Relaxed structures: Amm2 BaTiO3(100) on R-3m TlBiS2(01-12)

2 cells of BaTiO3(100) on 1 of TlBiS2(01-12), with [011] along [2-1-10]; the film is strained by +2.2% and −3.8% in the plane and +1.0% along its normal. The learned potential PET-MAD placed the film on the substrate, for up to three pairs of terminations. DFT then relaxed up to 6 Å on each side of the interface, with the rest of the substrate held and the rest of the film rigid, and the same atoms of each slab alone.

The interface (10 Ba, 7 Bi, 30 O, 14 S, 10 Ti and 7 Tl atoms), relaxed in r2SCAN+rVV10:
78
Lattice="4.1005 0 0 0 7.7228 0 0 0 56" pbc="T T F"
S 4.097 6.053 6.557
Tl 4.096 0.903 7.767
Bi 2.044 5.088 8.009
S 2.047 7.155 9.636
S 0 3.895 9.809
Tl 2.053 2.239 11.371
Bi 0 6.008 11.421
S 2.05 5.01 13.036
S 0 0.638 13.2
Tl 0 3.368 14.808
Bi 2.05 7.23 14.808
S 0 6.099 16.416
S 2.05 1.727 16.58
Bi 0 0.596 18.188
Tl 2.05 4.457 18.188
S 2.05 7.187 19.796
S 0 2.815 19.96
Bi 2.05 1.684 21.568
Tl 0 5.546 21.568
S 0 0.553 23.176
S 2.05 3.904 23.341
Bi 0.001 2.691 24.897
Tl 2.069 6.233 25.34
S 2.05 1.443 26.287
S 0.018 4.557 27.19
Bi 2.004 2.931 28.385
S 0.009 1.15 28.973
Tl 1.973 6.682 29.176
Ti 3.921 1.119 31.416
O 0.046 3.047 31.443
O 0.061 6.841 31.36
O 2.153 1.073 31.47
O 2.139 4.945 31.452
Ti 3.938 4.942 31.621
Ba 1.959 2.99 33.408
Ba 1.958 6.91 33.405
O 4.094 1.081 33.472
O 4.074 4.964 33.458
Ti 3.939 1.079 35.436
O 2.108 1.086 35.461
O 0.017 3.031 35.458
O 2.106 4.948 35.465
Ti 3.926 4.943 35.512
O 0.018 6.873 35.464
O 4.072 1.096 37.466
Ba 1.959 3.007 37.465
O 4.072 4.958 37.466
Ba 1.959 6.868 37.465
O 2.091 1.091 39.471
Ti 3.939 1.056 39.469
O 0.007 3.037 39.47
Ti 3.939 4.918 39.469
O 2.091 4.952 39.471
O 0.007 6.898 39.47
O 4.072 1.096 41.476
Ba 1.959 3.007 41.475
O 4.072 4.958 41.476
Ba 1.959 6.868 41.475
O 2.091 1.091 43.481
Ti 3.939 1.056 43.48
O 0.007 3.037 43.481
Ti 3.939 4.918 43.48
O 2.091 4.952 43.481
O 0.007 6.898 43.481
O 4.071 1.093 45.465
Ba 1.956 3.013 45.457
O 4.071 4.954 45.465
Ba 1.956 6.874 45.457
O 2.072 1.09 47.526
Ti 3.949 1.088 47.524
O 0.002 3.021 47.493
Ti 3.949 4.949 47.524
O 2.072 4.951 47.526
O 0.002 6.882 47.493
O 4.079 1.09 49.429
Ba 1.946 3.018 49.399
O 4.079 4.951 49.429
Ba 1.946 6.879 49.399

The strained slab of Amm2 BaTiO3(100) alone (10 Ba, 30 O and 10 Ti atoms), relaxed in r2SCAN+rVV10:
50
Lattice="4.1005 0 0 0 7.7228 0 0 0 32" pbc="T T F"
O 0.059 3.002 7.001
O 0.059 6.864 7.001
O 2.166 1.072 7.08
O 2.166 4.933 7.08
Ti 3.931 1.073 7.16
Ti 3.931 4.934 7.16
O 4.078 1.073 9.046
Ba 1.958 3.002 8.968
O 4.078 4.934 9.045
Ba 1.958 6.864 8.968
O 2.105 1.07 11.054
Ti 3.924 1.069 11.067
O 0.014 3.003 11.05
O 2.105 4.932 11.054
Ti 3.924 4.931 11.067
O 0.014 6.865 11.05
O 4.065 1.081 13.049
Ba 1.953 2.992 13.048
O 4.065 4.942 13.049
Ba 1.953 6.853 13.048
Ti 3.933 1.041 15.052
O 2.085 1.076 15.054
O 0.001 3.022 15.053
O 2.085 4.937 15.054
Ti 3.933 4.902 15.052
O 0.001 6.883 15.053
O 4.065 1.081 17.059
Ba 1.953 2.992 17.059
O 4.065 4.942 17.059
Ba 1.953 6.853 17.059
Ti 3.933 1.041 19.063
O 2.085 1.076 19.064
O 0.001 3.022 19.064
O 2.085 4.937 19.064
Ti 3.933 4.902 19.063
O 0.001 6.883 19.064
O 4.064 1.078 21.048
Ba 1.95 2.998 21.041
O 4.064 4.939 21.048
Ba 1.95 6.859 21.041
O 2.066 1.075 23.109
Ti 3.943 1.073 23.107
O 4.096 3.006 23.076
O 2.066 4.936 23.109
Ti 3.943 4.934 23.107
O 4.096 6.867 23.076
O 4.073 1.075 25.012
Ba 1.94 3.003 24.982
O 4.073 4.936 25.012
Ba 1.94 6.864 24.982

The interface (10 Ba, 7 Bi, 30 O, 14 S, 10 Ti and 7 Tl atoms), relaxed in r2SCAN+rVV10:
78
Lattice="4.1005 0 0 0 7.7228 0 0 0 57.6" pbc="T T F"
S 4.097 6.053 6.697
Tl 4.096 0.903 7.907
Bi 2.044 5.088 8.149
S 2.047 7.155 9.776
S 0 3.895 9.949
Tl 2.053 2.239 11.511
Bi 0 6.008 11.561
S 2.05 5.01 13.176
S 0 0.638 13.34
Tl 0 3.368 14.948
Bi 2.05 7.23 14.948
S 0 6.099 16.556
S 2.05 1.727 16.72
Bi 0 0.596 18.328
Tl 2.05 4.457 18.328
S 2.05 7.187 19.936
S 0 2.815 20.101
Bi 2.05 1.684 21.708
Tl 0 5.546 21.708
S 0 0.553 23.316
S 2.05 3.904 23.481
Bi 0.001 2.892 25.081
Tl 2.053 6.709 25.151
S 0.006 5.011 26.713
S 2.053 1.765 26.89
Bi 2.052 3.876 28.502
Tl 0.001 0.288 28.655
S 0.007 2.853 29.917
O 2.133 6.941 32.834
Ba 0.005 1.17 32.876
O 2.128 3.094 32.893
Ba 0.003 4.984 32.859
Ti 2.004 6.939 34.742
O 2.154 1.148 34.799
O 0.125 3.084 34.785
Ti 2.01 3.082 34.771
O 2.157 5.019 34.804
O 0.132 6.939 34.759
Ba 0.016 1.141 36.821
O 2.129 3.088 36.838
Ba 0.016 5.013 36.821
O 2.126 6.95 36.83
O 2.165 1.17 38.808
O 0.148 3.086 38.809
Ti 1.996 3.051 38.807
O 2.165 5.032 38.808
O 0.148 6.947 38.809
Ti 1.996 6.912 38.807
Ba 0.016 1.14 40.813
O 2.129 3.091 40.814
Ba 0.016 5.002 40.813
O 2.129 6.952 40.814
O 2.165 1.17 42.819
O 0.148 3.086 42.819
Ti 1.996 3.051 42.817
O 2.165 5.032 42.819
O 0.148 6.947 42.819
Ti 1.996 6.912 42.817
Ba 0.016 1.14 44.824
O 2.129 3.091 44.825
Ba 0.016 5.002 44.824
O 2.129 6.952 44.825
O 2.188 1.152 46.823
O 0.176 3.082 46.818
Ti 1.986 3.079 46.803
O 2.188 5.014 46.823
O 0.176 6.943 46.818
Ti 1.986 6.94 46.803
O 2.142 3.083 48.824
O 2.142 6.945 48.824
Ba 0.021 1.151 48.901
Ba 0.021 5.012 48.901
Ti 1.993 3.076 50.713
Ti 1.993 6.937 50.713
O 0.229 3.084 50.797
O 0.229 6.945 50.797
O 2.223 1.156 50.886
O 2.223 5.017 50.886

The strained slab of Amm2 BaTiO3(100) alone (10 Ba, 30 O and 10 Ti atoms), relaxed in r2SCAN+rVV10:
50
Lattice="4.1005 0 0 0 7.7228 0 0 0 32" pbc="T T F"
Ba 0.011 1.156 7.016
O 2.142 3.089 6.982
Ba 0.012 5.017 7.016
O 2.142 6.95 6.982
O 2.163 1.157 8.92
O 0.136 3.087 8.894
Ti 2.016 3.085 8.891
O 2.163 5.019 8.92
O 0.136 6.948 8.893
Ti 2.016 6.947 8.891
O 2.134 3.092 10.942
O 2.134 6.954 10.942
Ba 0.022 1.15 10.956
Ba 0.022 5.012 10.956
O 2.171 1.174 12.934
O 0.155 3.09 12.935
Ti 2.003 3.055 12.933
O 2.171 5.035 12.934
Ti 2.003 6.916 12.933
O 0.155 6.951 12.935
Ba 0.023 1.144 14.94
O 2.135 3.095 14.94
Ba 0.023 5.005 14.94
O 2.135 6.956 14.94
O 2.171 1.174 16.945
O 0.155 3.09 16.945
Ti 2.003 3.055 16.944
O 2.171 5.035 16.945
Ti 2.003 6.916 16.944
O 0.155 6.951 16.945
Ba 0.023 1.144 18.95
O 2.135 3.095 18.951
Ba 0.023 5.005 18.95
O 2.135 6.956 18.951
O 2.195 1.156 20.95
O 0.183 3.085 20.944
Ti 1.993 3.082 20.929
O 2.195 5.018 20.95
O 0.183 6.947 20.944
Ti 1.993 6.944 20.929
Ba 0.027 1.154 23.027
O 2.148 3.087 22.951
Ba 0.027 5.016 23.027
O 2.148 6.948 22.951
Ti 1.999 3.08 24.84
Ti 1.999 6.941 24.84
O 0.235 3.088 24.923
O 0.235 6.949 24.923
O 2.229 1.16 25.012
O 2.229 5.021 25.012
